Relaxed surfaces of CN3Nb4 (P-6m2)

Miller indices refer to the conventional cell with roughly a = 6.0 Å, c = 2.9 Å. A slab's termination, or an adsorbate's site, needn't be the most stable one. Unless it was free, the lattice is the bulk crystal's, which may come from another functional.

A (10-10) slab (3 C, 9 N and 12 Nb atoms), relaxed in r2SCAN with the first 8 atoms held:
24
Lattice="2.8638 0 0 0 5.9569 0 0 0 28.5259" pbc="T T F"
N 0 1.475 12.549
N 0 4.482 12.549
Nb 1.432 0 13.4
Nb 1.432 2.978 13.406
N 0 0 15.104
C 0 2.978 15.12
Nb 1.432 1.494 15.977
Nb 1.432 4.463 15.977
N 0 1.508 7.597
N 0 4.449 7.597
Nb 1.432 0 8.179
Nb 1.432 2.978 8.179
N 0 2.978 9.947
C 0 0 9.953
Nb 1.432 1.483 10.815
Nb 1.432 4.474 10.815
N 0 1.502 17.709
N 0 4.455 17.709
Nb 1.432 0 18.563
Nb 1.432 2.978 18.577
C 0 0 20.306
N 0 2.978 20.298
Nb 1.432 1.459 21.098
Nb 1.432 4.498 21.098

A (11-20) slab (4 C, 12 N and 16 Nb atoms), relaxed in r2SCAN:
32
Lattice="2.8638 0 0 0 10.3177 0 0 0 26.6841" pbc="T T F"
Nb 1.432 0.965 7.542
N 0 2.445 7.599
Nb 1.432 3.465 8.884
Nb 1.432 8.709 8.902
C 0 10.31 8.912
N 0 5.017 9.051
Nb 1.432 5.96 10.309
N 0 7.749 10.283
Nb 1.432 0.879 10.415
N 0 2.598 10.375
C 0 5.172 11.837
Nb 1.432 8.599 11.826
Nb 1.432 3.455 11.871
N 0 10.305 11.885
Nb 1.432 6.03 13.309
N 0 7.763 13.296
Nb 1.432 0.871 13.376
N 0 2.605 13.388
C 0 0.013 14.847
N 0 5.146 14.799
Nb 1.432 8.613 14.813
Nb 1.432 3.44 14.858
Nb 1.432 6.038 16.27
N 0 7.757 16.309
Nb 1.432 0.801 16.375
N 0 2.59 16.401
N 0 10.176 17.633
Nb 1.432 3.55 17.782
C 0 5.151 17.772
Nb 1.432 8.624 17.8
Nb 1.432 6.123 19.142
N 0 7.604 19.085

A (21-30) slab (6 C, 18 N and 24 Nb atoms), relaxed in r2SCAN with the first 20 atoms held:
48
Lattice="2.8638 0 0 0 15.7606 0 0 0 27.7623" pbc="T T F"
Nb 1.432 3.946 11.601
Nb 1.432 11.819 11.608
N 0 8.449 12.237
N 0 0.547 12.255
Nb 1.432 6.751 12.573
Nb 1.432 14.635 12.577
N 0 3.388 13.24
C 0 11.258 13.227
Nb 1.432 1.687 13.557
Nb 1.432 9.574 13.551
N 0 6.175 14.205
N 0 14.077 14.186
Nb 1.432 4.503 14.527
Nb 1.432 12.38 14.523
C 0 1.126 15.177
N 0 9.017 15.189
Nb 1.432 7.316 15.507
Nb 1.432 15.203 15.501
N 0 3.946 16.136
N 0 11.804 16.155
N 0 2.224 7.614
Nb 1.432 0.782 7.822
N 0 5.038 8.555
Nb 1.432 3.521 8.67
C 0 0.005 9.333
N 0 7.87 9.55
Nb 1.432 6.267 9.629
Nb 1.432 14.206 9.668
N 0 2.863 10.297
N 0 10.653 10.542
Nb 1.432 1.165 10.646
Nb 1.432 9.028 10.596
N 0 13.554 11.225
C 0 5.646 11.276
Nb 1.432 2.196 16.52
Nb 1.432 10.112 16.479
C 0 6.753 17.117
N 0 14.622 17.132
Nb 1.432 5.167 17.403
Nb 1.432 12.919 17.444
N 0 1.508 17.946
N 0 9.546 18.079
Nb 1.432 0.012 18.42
Nb 1.432 7.835 18.417
C 0 12.288 19.131
Nb 1.432 10.654 19.329
N 0 14.999 19.864
Nb 1.432 13.554 20.217

A (40-41) slab (9 C, 27 N and 36 Nb atoms), relaxed in r2SCAN with the first 24 atoms held:
72
Lattice="5.9569 0 0 2.9785 12.5632 0 0 0 24.4039" pbc="T T F"
N 1.475 1.549 10.94
N 4.482 1.549 10.94
N 2.978 7.84 10.918
C 5.957 7.834 10.933
Nb 1.484 6.176 11.126
Nb 4.473 6.176 11.126
Nb 2.978 12.457 11.129
Nb 5.957 12.454 11.134
N 1.475 4.16 12.116
N 4.482 4.16 12.116
C 5.957 10.445 12.109
N 2.978 10.452 12.094
Nb 2.978 2.502 12.31
Nb 5.957 2.505 12.305
Nb 4.473 8.787 12.302
Nb 7.441 8.787 12.302
C 2.978 0.493 13.285
N 5.957 0.5 13.27
N 4.482 6.771 13.292
N 7.432 6.771 13.292
Nb 2.978 5.113 13.486
Nb 5.957 5.116 13.481
Nb 4.473 11.399 13.478
Nb 7.441 11.399 13.478
C 2.978 12.318 7.627
Nb 5.957 4.636 7.738
N 1.517 6.115 7.651
N 4.44 6.115 7.651
Nb 4.509 10.899 7.737
Nb 7.405 10.899 7.737
N 5.957 12.376 7.671
Nb 2.978 4.598 7.767
C 5.957 2.657 8.531
N 2.978 2.671 8.616
N 4.453 8.932 8.595
N 7.46 8.932 8.595
Nb 1.485 0.97 8.716
Nb 4.471 0.97 8.716
Nb 2.978 7.249 8.716
Nb 5.957 7.255 8.721
N 2.978 5.229 9.771
C 5.957 5.233 9.765
N 4.465 11.499 9.779
N 7.449 11.499 9.779
Nb 1.483 3.54 9.982
Nb 4.474 3.54 9.982
Nb 2.978 9.822 9.98
Nb 5.957 9.82 9.991
C 2.978 3.151 14.468
N 5.957 3.15 14.456
N 4.469 9.433 14.469
N 7.445 9.433 14.469
Nb 1.493 1.453 14.614
Nb 4.464 1.453 14.614
Nb 2.978 7.74 14.64
Nb 5.957 7.722 14.617
N 5.957 5.696 15.65
N 4.475 11.976 15.726
N 7.439 11.976 15.726
C 2.978 5.697 15.783
Nb 1.497 4.045 15.862
Nb 4.46 4.045 15.862
Nb 2.978 10.328 15.86
Nb 5.957 10.319 15.863
N 1.483 2.003 16.714
N 4.474 2.003 16.714
N 5.957 8.305 16.663
C 2.978 8.383 16.773
Nb 2.978 0.613 16.882
Nb 5.957 0.613 16.897
Nb 4.447 6.934 16.913
Nb 7.467 6.934 16.913
